Relaxed structures: RuI3

Sheets with different numbers of (0001) layers were taken from layered RuI3, stacked as in the bulk. Each sheet stands free in vacuum, and its atoms and in-plane lattice relaxed.

RuI3 (P-31m), spin-polarized, relaxed in r2SCAN+D3(BJ):
{"group": "P-31m", "cell": {"a": 6.823, "c": 6.512}, "sites": [["I", "6k", 0, 0.3523, 0.2323], ["Ru", "2c", "1/3", "2/3", 0]]}

A sheet of RuI3 (P-31m), 1 layer, spin-polarized, relaxed in r2SCAN+D3(BJ):
8
Lattice="6.9244 0 0 -3.4622 5.9967 0 0 0 16.0678" pbc="T T F"
I 4.387 0 6.505
I 1.269 2.197 6.505
I -2.194 3.799 6.505
Ru 3.462 1.999 8.034
Ru 0 3.998 8.034
I 2.537 0 9.563
I -1.269 2.197 9.563
I 2.194 3.799 9.563

A sheet of RuI3 (P-31m), 1 layer, spin-polarized, relaxed in rVV10:
8
Lattice="6.8953 0 0 -3.4476 5.9715 0 0 0 16.0678" pbc="T T F"
I 4.453 0 6.472
I 1.221 2.115 6.472
I -2.227 3.857 6.472
Ru 3.448 1.99 8.034
Ru 0 3.981 8.034
I 2.442 0 9.596
I -1.221 2.115 9.596
I 2.227 3.857 9.596

A sheet of RuI3 (P-31m), 2 layers, spin-polarized, relaxed in r2SCAN+D3(BJ):
16
Lattice="6.8695 0 0 -3.4348 5.9492 0 0 0 22.4626" pbc="T T F"
I 4.373 0 6.432
I 1.248 2.162 6.432
I -2.187 3.787 6.432
Ru 3.435 1.983 7.982
Ru 0 3.966 7.982
I 2.441 0 9.476
I -1.22 2.114 9.476
I 2.214 3.835 9.476
I 4.429 0 12.987
I 1.22 2.114 12.987
I -2.214 3.835 12.987
Ru 3.435 1.983 14.48
Ru 0 3.966 14.48
I 2.496 0 16.031
I -1.248 2.162 16.031
I 2.187 3.787 16.031

A sheet of RuI3 (P-31m), 2 layers, spin-polarized, relaxed in rVV10 (doubtful):
16
Lattice="6.895 0 0 -3.4475 5.9713 0 0 0 22.4626" pbc="T T F"
I 4.421 0 6.564
I 1.237 2.143 6.564
I -2.21 3.829 6.564
Ru 3.448 1.99 8.181
Ru 0 3.981 8.181
I 2.37 0 9.645
I -1.185 2.053 9.645
I 2.263 3.919 9.645
I 4.525 0 12.818
I 1.185 2.053 12.818
I -2.263 3.919 12.818
Ru 3.448 1.99 14.282
Ru 0 3.981 14.282
I 2.474 0 15.899
I -1.237 2.143 15.899
I 2.21 3.829 15.899
